Relaxed structures from a DFT study of these cases:
- tricarbonyl(trimethylenemethane)ruthenium adsorbed on a full inhibitor layer of bis(dimethylamino)dimethylsilane (bound by SiMe2(NMe2)2 + H* → SiC4H12N* + C2H7N; 3.1 per nm²) on amorphous Ta2O5 with 4.7 OH per nm²
- the reaction [C4H12NSi]* + Ru(tmm)(CO)3 → [C4H12NSi]Ru(tmm)(CO)2* + CO (Ru(tmm)(CO)3 = tricarbonyl(trimethylenemethane)ruthenium) at a full inhibitor layer of bis(dimethylamino)dimethylsilane (bound by SiMe2(NMe2)2 + H* → SiC4H12N* + C2H7N; 3.1 per nm²) on amorphous Ta2O5 with 4.7 OH per nm²
- the reaction O-H* + Ru(tmm)(CO)3 → O-Ru(CO)3(tmm·H)* (Ru(tmm)(CO)3 = tricarbonyl(trimethylenemethane)ruthenium) at a full inhibitor layer of bis(dimethylamino)dimethylsilane (bound by SiMe2(NMe2)2 + H* → SiC4H12N* + C2H7N; 3.1 per nm²) on amorphous Ta2O5 with 4.7 OH per nm²
- the reaction Ru(tmm)(CO)3 → Ru(tmm)(CO)2* + CO (Ru(tmm)(CO)3 = tricarbonyl(trimethylenemethane)ruthenium) at a full inhibitor layer of bis(dimethylamino)dimethylsilane (bound by SiMe2(NMe2)2 + H* → SiC4H12N* + C2H7N; 3.1 per nm²) on amorphous Ta2O5 with 4.7 OH per nm²
- tricarbonyl(trimethylenemethane)ruthenium adsorbed on a full inhibitor layer of bis(dimethylamino)dimethylsilane (bound by SiMe2(NMe2)2 + H* → SiC4H12N* + C2H7N; 3.1 per nm²), less one molecule per cell, on amorphous Ta2O5 with 4.7 OH per nm²
- the reaction O-H* + Ru(tmm)(CO)3 → O-Ru(CO)3(tmm·H)* (Ru(tmm)(CO)3 = tricarbonyl(trimethylenemethane)ruthenium) at a full inhibitor layer of bis(dimethylamino)dimethylsilane (bound by SiMe2(NMe2)2 + H* → SiC4H12N* + C2H7N; 3.1 per nm²), less one molecule per cell, on amorphous Ta2O5 with 4.7 OH per nm²
- the reaction Ru(tmm)(CO)3 → Ru(tmm)(CO)2* + CO (Ru(tmm)(CO)3 = tricarbonyl(trimethylenemethane)ruthenium) at a full inhibitor layer of bis(dimethylamino)dimethylsilane (bound by SiMe2(NMe2)2 + H* → SiC4H12N* + C2H7N; 3.1 per nm²), less one molecule per cell, on amorphous Ta2O5 with 4.7 OH per nm²
- the reaction [C4H12NSi]* + Ru(tmm)(CO)3 → [C4H12NSi]Ru(tmm)(CO)2* + CO (Ru(tmm)(CO)3 = tricarbonyl(trimethylenemethane)ruthenium) at a full inhibitor layer of bis(dimethylamino)dimethylsilane (bound by SiMe2(NMe2)2 + H* → SiC4H12N* + C2H7N; 3.1 per nm²), less one molecule per cell, on amorphous Ta2O5 with 4.7 OH per nm²

They can include metastable forms and reference structures, such as a clean host or a free molecule. Learned potentials proposed many of the starting structures, and made any amorphous part.

A slab (C23H62N4O69RuSi4Ta24), relaxed in r2SCAN+rVV10 with the first 49 atoms held:
187
Lattice="11.1278 0 0 -0.443 11.4116 0 0 0 32.5" pbc="T T F"
H 3.724 9.519 6
H 2.882 7.387 6.176
O 2.842 9.295 6.318
O 2.924 6.495 6.567
H 0.595 9.244 6.573
H 1.854 0.684 7.546
O 0.745 9.534 7.479
H 6.773 5.905 7.679
O 9.882 7.999 7.74
O 7.698 6.181 7.752
O 4.599 10.291 7.785
O 2.536 0.328 8.125
O 4.84 5.154 8.054
Ta 2.679 9.712 8.248
Ta 3.183 6.081 8.387
O 7.596 0.341 8.471
O 9.711 10.951 8.577
H 5.228 4.593 8.747
O 1.61 5.16 8.701
O 10.525 2.332 8.774
O 10.202 5.142 8.752
Ta 9.133 6.652 8.841
O 3.209 7.957 8.753
Ta 5.841 0.005 9.033
O 1.934 2.64 8.963
Ta 10.502 9.309 9.037
O 4.866 1.625 9.154
Ta 9.224 1.087 9.33
Ta 0.371 3.85 9.551
O 7.918 2.576 9.663
O 1.227 9.525 9.707
Ta 3.028 1.444 9.814
O 8.508 8.423 9.819
O 3.427 10.754 9.916
O -0.254 7.551 10.129
O 3.652 5.793 10.381
O 8.093 5.995 10.474
O 5.946 4.169 10.618
O 5.814 10.594 10.649
Ta 7.89 4.029 10.814
O 9.86 3.814 10.904
O 9.649 0.663 11.041
O 5.704 8.032 10.97
O 10.435 9.963 11.014
O 1.763 1.004 11.234
O 3.557 2.826 11.165
O 1.224 3.877 11.188
Ta 7.494 7.897 11.373
O 2.809 8.551 11.393
Ta 4.328 4.608 11.547
Ta 0.816 8.463 11.54
Ta 4.381 9.507 11.605
Ta 0.224 0.011 12.221
O 1.309 6.764 12.418
O 7.732 9.384 12.474
O 3.781 11.203 12.507
O -0.054 2.034 12.553
O 8.008 3.559 12.597
Ta 1.936 2.716 12.726
O 1.025 10.012 12.695
O 5.41 5.505 12.85
O 10.324 8.088 12.789
Ta 10.049 3.612 12.98
O 2.94 4.613 12.975
O 10.013 5.45 12.972
O 7.76 6.81 12.98
O 4.787 8.95 13.33
O 9.71 11.087 13.692
O 1.607 0.865 13.758
O 3.508 2.309 13.762
O 0.795 3.919 13.835
Ta 1.761 5.897 13.987
Ta 3.471 0.344 14.076
Ta 9.674 7 14.12
Ta 8.183 10.171 14.191
O 6.77 11.37 14.175
Ta 6.563 5.897 14.278
O 2.989 7.143 14.534
O 9.403 3.145 14.739
O 8.646 8.444 14.941
O 0.18 6.565 14.99
O 2.933 10.069 15.02
O 8.368 5.641 15.148
O 6.316 4.205 15.182
O 5.669 7.148 15.204
Ta 4.188 8.618 15.222
O 4.88 0.816 15.349
H 3.013 3.98 15.537
H -0.014 10.054 15.634
O 2.492 4.757 15.783
Ta 7.998 3.651 15.878
O 5.59 9.727 15.877
Ta 6.487 0.184 16.064
H 10.768 1.532 16.09
O 8.11 10.796 16.201
O 7.384 1.948 16.287
H 2.853 5.139 16.679
C -0.324 9.852 16.665
H 10.586 8.79 16.756
H 5.285 5.996 16.947
O 3.683 8.085 16.989
C 10.55 1.273 17.13
H 0.06 4.167 17.124
H 3.413 1.87 17.225
Si 9.415 10.964 17.225
H 4.983 4.28 17.266
H 0.55 10.062 17.29
H 9.426 7.065 17.424
H 2.874 0.211 17.461
H 9.861 2.012 17.539
O 8.432 4.216 17.626
H 0.362 1.349 17.68
C 4.936 5.286 17.691
O 5.883 0.154 17.885
H 0.955 7.389 17.86
C 3.217 1.109 17.985
N 3.556 5.6 18.079
C 0.056 4.457 18.179
H 7.218 9.438 18.238
H 0.751 5.285 18.277
C 9.158 6.794 18.449
Si 3.33 7.337 18.382
H 2.404 1.464 18.622
H 5.609 5.322 18.555
H 8.097 7.02 18.559
Si 9.484 4.993 18.655
C 1.542 7.655 18.742
H 5.927 2.906 18.816
H 0.434 3.614 18.756
N 8.824 10.672 18.81
H 3.192 3.688 18.871
H 1.391 8.721 18.91
Si 4.775 0.755 18.951
H 9.729 7.43 19.126
C 7.706 9.81 19.141
C 3.194 4.73 19.2
H 8.589 2.48 19.498
H 5.533 7.5 19.466
C 5.627 2.25 19.633
H 2.212 4.974 19.587
H 1.149 7.129 19.61
H 1.955 10.718 19.63
H 10.862 0.304 19.7
H 6.974 4.447 19.666
C 4.528 7.865 19.698
H 4.583 8.956 19.734
H 8.028 8.955 19.745
H 6.951 10.355 19.719
H 3.912 4.823 20.026
C 9.635 11.001 19.964
H 6.543 1.937 20.137
H 10.164 2.656 20.314
H 5.03 2.816 20.348
C 9.116 2.948 20.337
N 9.01 4.429 20.301
N 3.907 11.155 20.279
H 10.116 10.114 20.402
C 7.584 4.814 20.49
C 2.582 10.621 20.516
H 7.498 5.897 20.556
H 4.247 7.49 20.685
H 9.467 0.044 20.756
H 2.622 9.56 20.789
C 1.752 2.43 21.03
H 6.177 0.04 21.287
H 8.677 2.578 21.265
H 2.08 11.144 21.344
H 7.206 4.385 21.415
C 4.733 11.062 21.469
O 2.647 2.63 21.685
C 0.732 5.734 21.712
O 1.848 6.044 21.743
H 4.842 10.018 21.791
C 9.416 7.025 21.962
O 9.047 8.118 22.001
Ru 10.104 5.289 22.16
H 4.738 0.213 22.306
H 10.225 2.483 22.911
C 10.702 3.393 23.256
H 8.029 3.615 23.29
H 0.631 3.317 23.477
C 8.57 4.493 23.628
C 9.936 4.341 23.998
H 7.975 5.257 24.112
C 10.619 5.578 24.254
H 0.554 5.551 24.462
H 10.072 6.382 24.731

A slab (C22H62N4O68RuSi4Ta24), relaxed in r2SCAN+rVV10 with the first 49 atoms held:
185
Lattice="11.1278 0 0 -0.443 11.4116 0 0 0 32.5" pbc="T T F"
H 3.724 9.519 6
H 2.882 7.387 6.176
O 2.842 9.295 6.318
O 2.924 6.495 6.567
H 0.595 9.244 6.573
H 1.854 0.684 7.546
O 0.745 9.534 7.479
H 6.773 5.905 7.679
O 9.882 7.999 7.74
O 7.698 6.181 7.752
O 4.599 10.291 7.785
O 2.536 0.328 8.125
O 4.84 5.154 8.054
Ta 2.679 9.712 8.248
Ta 3.183 6.081 8.387
O 7.596 0.341 8.471
O 9.711 10.951 8.577
H 5.228 4.593 8.747
O 1.61 5.16 8.701
O 10.525 2.332 8.774
O 10.202 5.142 8.752
Ta 9.133 6.652 8.841
O 3.209 7.957 8.753
Ta 5.841 0.005 9.033
O 1.934 2.64 8.963
Ta 10.502 9.309 9.037
O 4.866 1.625 9.154
Ta 9.224 1.087 9.33
Ta 0.371 3.85 9.551
O 7.918 2.576 9.663
O 1.227 9.525 9.707
Ta 3.028 1.444 9.814
O 8.508 8.423 9.819
O 3.427 10.754 9.916
O -0.254 7.551 10.129
O 3.652 5.793 10.381
O 8.093 5.995 10.474
O 5.946 4.169 10.618
O 5.814 10.594 10.649
Ta 7.89 4.029 10.814
O 9.86 3.814 10.904
O 9.649 0.663 11.041
O 5.704 8.032 10.97
O 10.435 9.963 11.014
O 1.763 1.004 11.234
O 3.557 2.826 11.165
O 1.224 3.877 11.188
Ta 7.494 7.897 11.373
O 2.809 8.551 11.393
Ta 4.328 4.609 11.548
Ta 0.816 8.462 11.54
Ta 4.382 9.506 11.607
Ta 0.223 0.01 12.221
O 1.307 6.761 12.415
O 7.731 9.386 12.472
O 3.78 11.201 12.511
O -0.053 2.033 12.551
O 8.008 3.557 12.597
Ta 1.938 2.714 12.724
O 1.024 10.011 12.697
O 5.405 5.514 12.847
O 10.323 8.088 12.788
Ta 10.052 3.612 12.977
O 2.94 4.611 12.973
O 10.012 5.451 12.968
O 7.758 6.811 12.978
O 4.79 8.949 13.334
O 9.705 11.09 13.689
O 1.606 0.864 13.76
O 3.509 2.306 13.76
O 0.794 3.919 13.833
Ta 1.761 5.895 13.986
Ta 3.468 0.341 14.079
Ta 9.673 6.998 14.117
Ta 8.18 10.17 14.191
O 6.761 11.361 14.181
Ta 6.558 5.902 14.278
O 2.985 7.148 14.527
O 9.407 3.145 14.735
O 8.642 8.441 14.937
O 0.179 6.562 14.988
O 2.929 10.066 15.023
O 8.364 5.64 15.14
O 6.307 4.208 15.174
O 5.667 7.15 15.212
Ta 4.184 8.614 15.226
O 4.869 0.813 15.364
H 3.046 3.985 15.514
H -0.008 10.087 15.597
O 2.515 4.754 15.767
Ta 7.991 3.65 15.863
O 5.575 9.731 15.897
Ta 6.481 0.184 16.069
H 10.769 1.513 16.109
O 8.107 10.787 16.202
O 7.386 1.946 16.273
C -0.312 9.854 16.622
H 2.859 5.124 16.678
H 10.608 8.788 16.685
H 0.014 4.145 16.997
H 5.281 5.969 16.981
O 3.684 8.064 16.986
C 10.541 1.251 17.146
H 0.562 10.053 17.25
Si 9.419 10.936 17.22
H 3.404 1.878 17.275
H 4.976 4.254 17.306
H 9.46 7.111 17.435
H 2.865 0.22 17.515
H 9.843 1.985 17.547
O 8.424 4.222 17.606
H 0.349 1.332 17.705
C 4.92 5.264 17.724
H 0.966 7.477 17.746
O 5.907 0.185 17.901
C 3.224 1.114 18.035
C 0.066 4.466 18.041
H 0.762 5.3 18.074
N 3.531 5.578 18.083
H 7.225 9.386 18.219
C 9.168 6.795 18.44
Si 3.304 7.319 18.376
H 8.1 6.996 18.529
H 0.486 3.642 18.615
Si 9.515 4.995 18.598
H 5.577 5.307 18.6
H 2.428 1.469 18.696
C 1.508 7.653 18.679
N 8.849 10.592 18.801
H 5.903 2.936 18.908
H 3.168 3.674 18.901
H 1.37 8.703 18.935
Si 4.794 0.752 18.976
C 7.701 9.767 19.124
C 3.146 4.721 19.212
H 9.708 7.417 19.155
H 8.567 2.486 19.434
H 1.056 7.063 19.471
H 5.492 7.494 19.483
H 2.149 4.956 19.565
H 1.984 10.69 19.65
H 10.922 0.159 19.699
C 5.603 2.253 19.702
H 7.031 4.423 19.727
C 4.482 7.848 19.707
H 4.525 8.94 19.744
H 6.945 10.34 19.672
H 7.991 8.918 19.753
C 9.652 10.907 19.963
H 10.212 2.604 20.103
H 3.841 4.841 20.053
H 6.511 1.958 20.231
C 9.178 2.917 20.234
N 9.1 4.399 20.246
N 3.949 11.103 20.274
H 4.967 2.789 20.408
H 10.076 10.006 20.43
C 7.689 4.793 20.513
C 2.598 10.653 20.548
H 7.61 5.876 20.574
H 9.495 0.001 20.734
H 4.192 7.469 20.689
H 2.597 9.619 20.912
H 8.82 2.525 21.186
H 5.802 11.338 21.249
H 2.11 11.271 21.318
H 7.366 4.373 21.464
C 4.784 11.009 21.458
C 0.834 5.888 21.617
O 1.905 6.331 21.666
H 4.842 9.973 21.811
Ru 10.29 5.205 22.081
C 9.448 6.885 22.065
O 8.987 7.938 22.173
H 4.834 0.21 22.283
H 10.695 2.359 22.484
C 0.001 3.263 22.895
H 1.079 3.259 23.009
H 8.446 3.249 23.17
C 8.954 4.123 23.561
C 10.357 4.048 23.801
C -0.178 5.309 24.149
H 8.355 4.779 24.18
H 0.897 5.362 24.274
H 10.377 6 24.756

A slab (C19H51N3O69RuSi3Ta24), relaxed in r2SCAN+rVV10 with the first 49 atoms held:
170
Lattice="11.1278 0 0 -0.443 11.4116 0 0 0 37.5" pbc="T T F"
H 3.724 9.519 6
H 2.882 7.387 6.176
O 2.842 9.295 6.318
O 2.924 6.495 6.567
H 0.595 9.244 6.573
H 1.854 0.684 7.546
O 0.745 9.534 7.479
H 6.773 5.905 7.679
O 9.882 7.999 7.74
O 7.698 6.181 7.752
O 4.599 10.291 7.785
O 2.536 0.328 8.125
O 4.84 5.154 8.054
Ta 2.679 9.712 8.248
Ta 3.183 6.081 8.387
O 7.596 0.341 8.471
O 9.711 10.951 8.577
H 5.228 4.593 8.747
O 1.61 5.16 8.701
O 10.525 2.332 8.774
O 10.202 5.142 8.752
Ta 9.133 6.652 8.841
O 3.209 7.957 8.753
Ta 5.841 0.005 9.033
O 1.934 2.64 8.963
Ta 10.502 9.309 9.037
O 4.866 1.625 9.154
Ta 9.224 1.087 9.33
Ta 0.371 3.85 9.551
O 7.918 2.576 9.663
O 1.227 9.525 9.707
Ta 3.028 1.444 9.814
O 8.508 8.423 9.819
O 3.427 10.754 9.916
O -0.254 7.551 10.129
O 3.652 5.793 10.381
O 8.093 5.995 10.474
O 5.946 4.169 10.618
O 5.814 10.594 10.649
Ta 7.89 4.029 10.814
O 9.86 3.814 10.904
O 9.649 0.663 11.041
O 5.704 8.032 10.97
O 10.435 9.963 11.014
O 1.763 1.004 11.234
O 3.557 2.826 11.165
O 1.224 3.877 11.188
Ta 7.494 7.897 11.373
O 2.809 8.551 11.393
Ta 0.812 8.459 11.543
Ta 4.33 4.617 11.551
Ta 4.38 9.496 11.621
Ta 0.221 0.012 12.217
O -0.043 2.034 12.544
O 1.315 6.788 12.455
O 7.712 9.393 12.476
O 3.782 11.162 12.538
O 8.011 3.544 12.597
Ta 1.959 2.708 12.717
O 10.287 8.079 12.748
O 1.015 10.011 12.7
O 5.377 5.579 12.829
Ta 10.051 3.598 12.985
O 2.94 4.591 12.98
O 10.019 5.438 12.978
O 7.743 6.815 12.976
O 4.762 8.898 13.351
O 3.558 2.243 13.667
O 9.695 11.107 13.684
O 1.594 0.866 13.782
O 0.802 3.901 13.851
Ta 1.746 5.856 14.005
Ta 3.439 0.322 14.09
Ta 9.659 7.002 14.1
Ta 8.178 10.181 14.179
O 6.726 11.354 14.187
Ta 6.525 5.933 14.277
O 3.034 7.014 14.595
O 9.425 3.15 14.749
O 8.666 8.471 14.929
O 0.158 6.62 14.962
O 2.88 10.007 14.989
O 6.265 4.214 15.1
O 8.33 5.655 15.132
Ta 4.136 8.584 15.239
O 5.679 7.17 15.269
O 4.77 0.777 15.464
Ta 7.935 3.648 15.804
O 2.16 4.827 15.902
O 5.479 9.737 15.934
Ta 6.444 0.169 16.048
H -0.088 11.195 15.957
H 1.556 4.101 16.093
H -0.121 9.434 16.086
O 7.354 1.951 16.204
O 8.042 10.737 16.193
C -0.279 10.361 16.641
H 2.621 5.161 16.817
H 5.112 5.996 17.014
O 3.582 8.073 17.015
H 7.225 8.428 17.06
H 0.736 7.199 17.224
H 4.846 4.281 17.358
H 0.489 10.406 17.419
Si 9.158 10.543 17.41
O 8.264 4.266 17.576
H 9.914 1.531 17.741
H 8.438 5.21 17.687
H 3.451 1.55 17.817
C 4.754 5.293 17.761
H 8.336 7.239 17.762
O 6.201 0.191 17.948
C 7.762 8.164 17.968
N 3.344 5.571 18.071
C 1.096 7.408 18.235
O -0.034 3.785 18.336
Si 2.945 7.296 18.284
C 9.652 0.703 18.404
N 8.63 9.235 18.399
H 2.727 11.31 18.364
H 0.768 8.412 18.508
C 3.532 0.882 18.679
H 5.383 5.372 18.656
H 7.027 7.929 18.75
H 8.691 0.933 18.866
H 6.017 3.119 18.89
H 2.9 3.677 18.897
H 0.612 6.711 18.92
Si 5.316 0.748 19.207
H 10.422 0.66 19.179
C 2.924 4.728 19.198
C 10.674 4.013 19.376
H 2.869 1.259 19.461
H 1.932 5.009 19.544
H 9.826 7.99 19.615
C 6.025 2.398 19.708
C 9.28 8.942 19.658
H 6.839 10.259 19.811
C 3.7 7.889 19.871
H 3.778 8.981 19.883
H 9.999 9.721 19.926
H 7.07 2.281 20.008
H 3.622 4.825 20.039
H 4.716 7.499 19.981
O 7.396 5.637 20.5
H 8.549 8.864 20.475
N 4.999 11 20.479
H 5.482 2.837 20.551
C 8.419 5.179 20.731
H 3.119 7.57 20.739
C 6.27 10.356 20.737
H 9.646 1.567 21.082
H 6.108 9.349 21.144
Ru 10.11 4.391 21.17
H 3.673 0.186 21.439
C -0.055 6.017 21.429
H 0.852 2.267 21.527
H 6.884 10.908 21.47
C 9.322 2.362 21.742
O 0.528 6.97 21.683
C 4.188 11.128 21.67
H 8.271 2.367 22.002
H 3.976 10.139 22.097
C 0.469 3.048 22.172
H 5.121 0.314 22.456
C 10.254 2.939 22.655
H 1.201 3.57 22.776
C 9.77 4.083 23.364
H 8.728 4.112 23.655
H 10.456 4.637 23.993

A slab (C19H51N3O69RuSi3Ta24), relaxed in r2SCAN+rVV10 with the first 49 atoms held:
170
Lattice="11.1278 0 0 -0.443 11.4116 0 0 0 37.5" pbc="T T F"
H 3.724 9.519 6
H 2.882 7.387 6.176
O 2.842 9.295 6.318
O 2.924 6.495 6.567
H 0.595 9.244 6.573
H 1.854 0.684 7.546
O 0.745 9.534 7.479
H 6.773 5.905 7.679
O 9.882 7.999 7.74
O 7.698 6.181 7.752
O 4.599 10.291 7.785
O 2.536 0.328 8.125
O 4.84 5.154 8.054
Ta 2.679 9.712 8.248
Ta 3.183 6.081 8.387
O 7.596 0.341 8.471
O 9.711 10.951 8.577
H 5.228 4.593 8.747
O 1.61 5.16 8.701
O 10.525 2.332 8.774
O 10.202 5.142 8.752
Ta 9.133 6.652 8.841
O 3.209 7.957 8.753
Ta 5.841 0.005 9.033
O 1.934 2.64 8.963
Ta 10.502 9.309 9.037
O 4.866 1.625 9.154
Ta 9.224 1.087 9.33
Ta 0.371 3.85 9.551
O 7.918 2.576 9.663
O 1.227 9.525 9.707
Ta 3.028 1.444 9.814
O 8.508 8.423 9.819
O 3.427 10.754 9.916
O -0.254 7.551 10.129
O 3.652 5.793 10.381
O 8.093 5.995 10.474
O 5.946 4.169 10.618
O 5.814 10.594 10.649
Ta 7.89 4.029 10.814
O 9.86 3.814 10.904
O 9.649 0.663 11.041
O 5.704 8.032 10.97
O 10.435 9.963 11.014
O 1.763 1.004 11.234
O 3.557 2.826 11.165
O 1.224 3.877 11.188
Ta 7.494 7.897 11.373
O 2.809 8.551 11.393
Ta 4.334 4.618 11.547
Ta 0.816 8.459 11.537
Ta 4.38 9.508 11.624
Ta 0.227 0.006 12.218
O 1.297 6.747 12.39
O -0.046 2.028 12.545
O 7.738 9.389 12.475
O 3.797 11.209 12.533
O 8.005 3.53 12.59
Ta 1.945 2.711 12.712
O 1.018 10.003 12.697
O 5.376 5.571 12.841
O 10.312 8.078 12.783
O 2.934 4.605 12.947
Ta 10.053 3.598 12.977
O 9.977 5.442 12.964
O 7.729 6.827 12.994
O 4.765 8.939 13.355
O 9.711 11.103 13.692
O 1.621 0.869 13.754
O 3.52 2.322 13.766
O 0.793 3.92 13.816
Ta 1.752 5.877 13.96
Ta 3.476 0.364 14.097
Ta 9.662 6.984 14.108
Ta 8.201 10.164 14.189
O 6.735 11.31 14.201
Ta 6.501 5.947 14.3
O 2.954 7.147 14.51
O 9.421 3.148 14.732
O 8.667 8.452 14.947
O 0.169 6.539 14.963
O 2.88 10.073 14.997
O 6.244 4.231 15.129
O 8.314 5.656 15.144
Ta 4.104 8.617 15.246
O 5.603 7.158 15.285
H 3.117 3.95 15.368
O 4.816 0.803 15.466
O 2.609 4.721 15.665
Ta 7.94 3.649 15.79
O 5.468 9.733 15.967
H -0.004 11.281 15.969
Ta 6.473 0.159 16.072
H -0.098 9.523 16.07
O 7.359 1.949 16.18
O 8.078 10.75 16.207
H 3.056 5.121 16.529
C -0.224 10.446 16.64
O 3.473 8.101 16.986
H 7.302 8.495 17.206
H 0.702 6.449 17.342
H 0.543 10.452 17.421
Si 9.219 10.648 17.416
H 5.451 6.337 17.498
O 8.339 4.195 17.56
H 5.355 4.572 17.562
H 10.047 1.646 17.724
H 8.558 5.115 17.745
H 3.402 1.223 17.794
H 8.474 7.337 17.861
O 6.246 0.183 17.968
C 5.007 5.496 18.031
N 3.541 5.566 17.953
H 0.615 8.062 18.042
C 7.895 8.254 18.086
C 1.054 7.07 18.169
Si 2.902 7.203 18.211
C 9.683 0.84 18.368
H 2.786 11 18.426
H 3.303 3.535 18.455
N 8.761 9.35 18.455
C 3.52 0.609 18.692
H 8.689 1.116 18.726
H 1.856 4.526 18.687
C 2.942 4.514 18.783
H 7.208 8.016 18.911
H 5.964 3.011 18.966
H 5.358 5.502 19.071
H 0.684 6.655 19.109
Si 5.301 0.619 19.24
H 10.361 0.778 19.225
H 2.828 0.987 19.448
H 10.287 3.842 19.419
H 9.901 5.633 19.572
H 10.036 8.158 19.65
C 9.48 9.105 19.687
C 5.876 2.305 19.793
H 3.208 4.626 19.842
C 3.523 7.874 19.824
H 4.574 8.16 19.753
H 10.204 9.898 19.889
H 7.021 10.378 19.892
C 9.916 4.652 20.034
H 2.97 8.773 20.105
H 6.868 2.224 20.248
H 5.202 2.735 20.54
H 8.797 9.053 20.546
N 5.072 10.858 20.484
H 3.405 7.151 20.635
C 6.403 10.382 20.791
C 8.941 4.363 21.039
H 9.49 2.27 21.141
H 6.356 9.354 21.177
H 8.556 6.458 21.446
H 3.199 11.2 21.373
O 1.947 2.844 21.607
C 4.202 10.863 21.641
H 6.907 10.992 21.562
C 9.125 3.116 21.711
C 1.073 3.553 21.824
C 8.597 5.466 21.879
O 0.905 7.416 21.988
Ru 10.685 4.676 22.131
C 0.432 6.375 22.054
H 4.112 9.851 22.055
H 5.016 0.105 22.448
H 8.499 2.885 22.564
H 7.957 5.292 22.736
C 10.66 4.521 24.04
O 10.6 4.417 25.177

A slab (C19H51N3O69RuSi3Ta24), relaxed in r2SCAN+rVV10 with the first 49 atoms held:
170
Lattice="11.1278 0 0 -0.443 11.4116 0 0 0 37.5" pbc="T T F"
H 3.724 9.519 6
H 2.882 7.387 6.176
O 2.842 9.295 6.318
O 2.924 6.495 6.567
H 0.595 9.244 6.573
H 1.854 0.684 7.546
O 0.745 9.534 7.479
H 6.773 5.905 7.679
O 9.882 7.999 7.74
O 7.698 6.181 7.752
O 4.599 10.291 7.785
O 2.536 0.328 8.125
O 4.84 5.154 8.054
Ta 2.679 9.712 8.248
Ta 3.183 6.081 8.387
O 7.596 0.341 8.471
O 9.711 10.951 8.577
H 5.228 4.593 8.747
O 1.61 5.16 8.701
O 10.525 2.332 8.774
O 10.202 5.142 8.752
Ta 9.133 6.652 8.841
O 3.209 7.957 8.753
Ta 5.841 0.005 9.033
O 1.934 2.64 8.963
Ta 10.502 9.309 9.037
O 4.866 1.625 9.154
Ta 9.224 1.087 9.33
Ta 0.371 3.85 9.551
O 7.918 2.576 9.663
O 1.227 9.525 9.707
Ta 3.028 1.444 9.814
O 8.508 8.423 9.819
O 3.427 10.754 9.916
O -0.254 7.551 10.129
O 3.652 5.793 10.381
O 8.093 5.995 10.474
O 5.946 4.169 10.618
O 5.814 10.594 10.649
Ta 7.89 4.029 10.814
O 9.86 3.814 10.904
O 9.649 0.663 11.041
O 5.704 8.032 10.97
O 10.435 9.963 11.014
O 1.763 1.004 11.234
O 3.557 2.826 11.165
O 1.224 3.877 11.188
Ta 7.494 7.897 11.373
O 2.809 8.551 11.393
Ta 0.811 8.459 11.543
Ta 4.33 4.617 11.551
Ta 4.381 9.495 11.621
Ta 0.221 0.012 12.216
O -0.044 2.035 12.543
O 1.315 6.789 12.456
O 7.712 9.393 12.475
O 3.781 11.162 12.537
O 8.011 3.543 12.597
Ta 1.959 2.707 12.716
O 10.285 8.079 12.747
O 1.014 10.011 12.7
O 5.375 5.582 12.829
Ta 10.05 3.598 12.986
O 2.94 4.592 12.98
O 10.017 5.437 12.976
O 7.741 6.815 12.976
O 4.762 8.899 13.353
O 3.558 2.243 13.666
O 9.693 11.109 13.683
O 1.593 0.867 13.782
O 0.801 3.902 13.85
Ta 1.748 5.855 14.005
Ta 3.438 0.322 14.089
Ta 9.659 7.001 14.098
Ta 8.178 10.181 14.178
O 6.721 11.348 14.187
Ta 6.522 5.936 14.278
O 3.036 7.013 14.595
O 9.423 3.151 14.75
O 8.665 8.471 14.926
O 0.156 6.619 14.961
O 2.88 10.007 14.988
O 6.261 4.216 15.099
O 8.327 5.655 15.131
Ta 4.134 8.584 15.24
O 5.678 7.171 15.274
O 4.771 0.776 15.462
Ta 7.931 3.65 15.802
O 2.156 4.827 15.903
O 5.475 9.734 15.946
H -0.095 11.191 15.94
Ta 6.443 0.166 16.049
H 1.551 4.099 16.084
H -0.128 9.433 16.093
O 7.351 1.951 16.2
O 8.041 10.737 16.194
C -0.283 10.367 16.637
H 2.61 5.162 16.826
H 5.085 5.988 17.003
O 3.565 8.074 17.013
H 7.343 8.348 17.038
H 0.713 7.171 17.221
H 4.826 4.278 17.375
H 0.489 10.424 17.41
Si 9.158 10.559 17.413
O 8.255 4.272 17.573
H 9.857 1.554 17.704
H 8.434 5.216 17.674
H 3.446 1.61 17.797
C 4.733 5.296 17.763
H 8.504 7.247 17.805
O 6.195 0.203 17.95
C 7.857 8.133 17.971
N 3.323 5.575 18.074
C 1.071 7.409 18.226
O -0.044 3.792 18.337
Si 2.921 7.302 18.28
H 2.732 11.347 18.275
C 9.652 0.729 18.391
N 8.627 9.268 18.426
H 0.743 8.421 18.468
C 3.519 0.91 18.634
H 5.365 5.39 18.653
H 7.107 7.856 18.725
H 8.706 0.939 18.893
H 6.043 3.127 18.886
H 2.884 3.687 18.915
H 0.587 6.732 18.932
H 10.46 0.723 19.128
Si 5.293 0.768 19.193
C 2.906 4.74 19.207
H 2.837 1.249 19.417
C 10.663 4.011 19.379
H 1.913 5.022 19.551
C 6.006 2.413 19.709
H 9.905 8.157 19.697
C 9.241 9.032 19.715
H 6.76 10.219 19.792
C 3.671 7.9 19.868
H 3.717 8.993 19.891
H 3.604 4.845 20.047
H 4.699 7.538 19.965
H 9.833 9.893 20.034
H 7.036 2.28 20.051
H 5.438 2.867 20.527
O 7.389 5.623 20.514
H 8.479 8.848 20.484
N 4.95 11.02 20.468
C 8.411 5.163 20.743
H 3.106 7.556 20.738
C 6.208 10.351 20.724
H 9.653 1.551 21.08
Ru 10.103 4.375 21.178
H 6.027 9.359 21.159
H 3.652 0.272 21.436
C -0.068 6.003 21.443
H 6.848 10.905 21.434
H 0.858 2.261 21.518
C 9.327 2.341 21.744
O 0.52 6.953 21.699
C 4.155 11.188 21.665
H 8.277 2.339 22.009
H 3.917 10.213 22.109
C 0.472 3.037 22.168
H 5.114 0.371 22.438
C 10.26 2.919 22.657
H 1.204 3.562 22.77
C 9.772 4.058 23.371
H 8.73 4.08 23.665
H 10.456 4.613 24.001
